Relaxed surfaces of Cu2MgSiSe3S (Cm)

Miller indices refer to the conventional cell with roughly a = 8.0 Å, b = 8.0 Å, c = 6.7 Å, beta = 126.0°. A slab's termination, or an adsorbate's site, needn't be the most stable one. Unless it was free, the lattice is the bulk crystal's, which may come from another functional.

A (001) slab (6 Cu, 3 Mg, 3 S, 9 Se and 3 Si atoms), relaxed in r2SCAN with the first 10 atoms held:
24
Lattice="5.6072 0 0 -0.0104 5.6072 0 0 0 30.3734" pbc="T T F"
Cu 4.157 1.515 12.511
Cu 1.507 4.16 12.511
Se 2.719 0.142 13.89
Se 0.137 2.719 13.89
Si 1.409 1.411 15.279
Mg 4.281 4.289 15.326
S 0.192 0.193 16.586
Se 2.708 2.713 16.657
Cu 4.35 1.39 17.862
Cu 1.382 4.352 17.862
Cu 1.358 4.211 8.326
Se 3.09 0.01 8.488
Se 5.284 2.756 8.49
Mg 1.441 1.449 9.937
Si 4.175 4.18 9.922
S 2.945 2.969 11.237
Se 5.481 5.47 11.314
Se 5.557 2.987 19.24
Se 2.971 5.544 19.235
Si 4.225 4.228 20.648
Mg 1.477 1.469 20.691
S 3.127 2.899 21.943
Se 5.364 0.028 22.107
Cu 1.499 4.243 22.171

A (010) slab (6 Cu, 3 Mg, 3 S, 9 Se and 3 Si atoms), relaxed in r2SCAN:
24
Lattice="6.6292 0 0 -1.9528 6.3951 0 0 0 26.0011" pbc="T T F"
Se 2.428 0.697 6.984
Cu 0.396 0.387 7.859
Se 1.574 4.05 8.832
Si 1.294 6.323 8.893
S 5.33 0.648 9.105
Mg -0.531 2.896 9.556
Se 2.238 0.754 10.827
Cu 6.589 0.021 10.89
Cu 2.117 3.202 11.013
Se 4.487 3.991 11.183
Se 5.686 0.898 13.001
Si 5.627 3.203 13.001
S 1.102 3.763 13.001
Mg 1.347 6.243 13.001
Se 4.487 3.991 14.818
Cu 2.117 3.202 14.988
Cu 6.589 0.021 15.111
Se 2.238 0.754 15.174
Mg -0.531 2.896 16.445
S 5.33 0.648 16.896
Si 1.294 6.323 17.108
Se 1.574 4.05 17.169
Cu 0.396 0.387 18.142
Se 2.428 0.697 19.017

A (001) slab (6 Cu, 3 Mg, 3 S, 9 Se and 3 Si atoms), relaxed in r2SCAN with the first 8 atoms held:
24
Lattice="5.6072 0 0 -0.0104 5.6072 0 0 0 28.9946" pbc="T T F"
Se 5.483 2.912 12.511
Se 2.902 5.489 12.511
Mg 1.449 1.451 13.947
Si 4.173 4.181 13.9
S 2.956 2.962 15.208
Se 5.472 5.482 15.278
Cu 4.157 1.515 16.483
Cu 1.507 4.16 16.483
Se 2.605 0.09 7.117
Se 0.085 2.605 7.117
Si 1.342 1.344 8.468
Mg 4.213 4.221 8.457
S 0.12 0.12 9.848
Se 2.644 2.649 9.922
Cu 4.273 1.325 11.061
Cu 1.317 4.276 11.061
Se 2.746 0.117 17.91
Se 0.112 2.747 17.91
Si 1.437 1.44 19.249
Mg 4.242 4.25 19.387
S 0.175 0.175 20.641
Se 2.762 2.767 20.946
Cu 4.495 1.552 21.556
Cu 1.544 4.498 21.556

A (001) slab (6 Cu, 3 Mg, 3 S, 9 Se and 3 Si atoms), relaxed in r2SCAN with the first 8 atoms held:
24
Lattice="5.6072 0 0 -0.0104 5.6072 0 0 0 28.9946" pbc="T T F"
Se 5.483 2.912 12.511
Se 2.902 5.489 12.511
Mg 1.449 1.451 13.947
Si 4.173 4.181 13.9
S 2.956 2.962 15.208
Se 5.472 5.482 15.278
Cu 4.157 1.515 16.483
Cu 1.507 4.16 16.483
Se 2.609 0.091 7.128
Se 0.086 2.61 7.128
Si 1.343 1.346 8.477
Mg 4.215 4.223 8.47
S 0.12 0.121 9.854
Se 2.648 2.653 9.927
Cu 4.275 1.326 11.087
Cu 1.318 4.278 11.087
Se 2.767 0.096 17.865
Se 0.091 2.767 17.865
Si 1.572 1.575 19.217
Mg 4.176 4.184 19.539
S 0.256 0.257 20.395
Cu 4.433 1.677 21.174
Cu 1.669 4.436 21.174
Se 3.552 3.558 21.996

A (11-2) slab (8 Cu, 4 Mg, 4 S, 12 Se and 4 Si atoms), relaxed in r2SCAN with the first 12 atoms held:
32
Lattice="5.6072 0 0 -2.7851 9.9976 0 0 0 26.0112" pbc="T T F"
Mg 1.438 7.469 10.854
Se 2.902 5.374 11.227
Cu 1.314 3.619 11.747
Se 2.64 1.589 11.887
Si -1.445 9.75 12.355
Se -0.134 7.934 12.849
Cu -1.336 5.853 13.162
S 0.114 4.159 13.599
Mg 4.213 2.208 13.855
Se 0.069 0.113 14.228
Cu 1.303 8.355 14.748
Se 2.629 6.325 14.888
S 3.111 4.558 7.598
Se 3.188 0.502 7.756
Cu 1.491 5.861 8.068
Mg 1.994 2.537 8.501
Se -0.27 6.997 8.884
Cu -1.088 9.565 9.166
Si -1.375 5.019 9.365
Cu 4.001 1.008 9.937
Se -0.165 3.131 9.876
S 2.896 9.47 10.624
Si 1.309 4.508 15.382
Se 2.541 2.596 15.79
Cu 1.156 0.601 16.351
S 0.047 8.966 16.553
Mg -1.347 6.846 16.887
Cu 4.444 2.917 17.065
Se 0.174 4.835 17.311
Si 1.825 9.147 17.696
Se -0.204 1.138 18.241
Se 2.625 7.437 18.767

A (111) slab (8 Cu, 4 Mg, 4 S, 12 Se and 4 Si atoms), relaxed in r2SCAN with the first 12 atoms held:
32
Lattice="5.6072 0 0 -2.7539 9.94 0 0 0 26.0078" pbc="T T F"
S 2.977 9.149 11.091
Cu 1.324 1.115 11.387
Se -0.114 3.014 11.81
Mg 1.459 5.018 12.234
Se -0.114 7.063 12.507
Cu 1.528 8.826 12.811
Se 2.912 0.842 13.197
Si 4.183 2.692 13.664
S 2.967 4.423 14.109
Cu -1.44 6.33 14.405
Se 2.729 8.229 14.829
Mg 1.449 0.293 15.253
Se -0.011 0.488 7.222
S 0.131 4.101 7.818
Si 0.8 2.195 8.288
Se -0.221 7.755 8.704
Cu 1.053 5.769 8.938
Mg 1.395 9.677 9.193
Se 2.668 1.948 9.528
Cu 4.535 3.638 9.659
Se 2.999 5.526 10.209
Si -1.383 7.444 10.616
Se -0.071 2.383 15.496
Cu 1.821 3.983 16.041
Se 0.204 6.014 16.192
Si 1.381 7.933 16.677
Cu 3.749 2.089 16.982
S 0.307 9.784 17.09
Mg 3.727 5.407 17.637
Cu -1.344 8.799 18.01
Se 2.417 3.416 18.266
Se 2.524 7.513 18.627
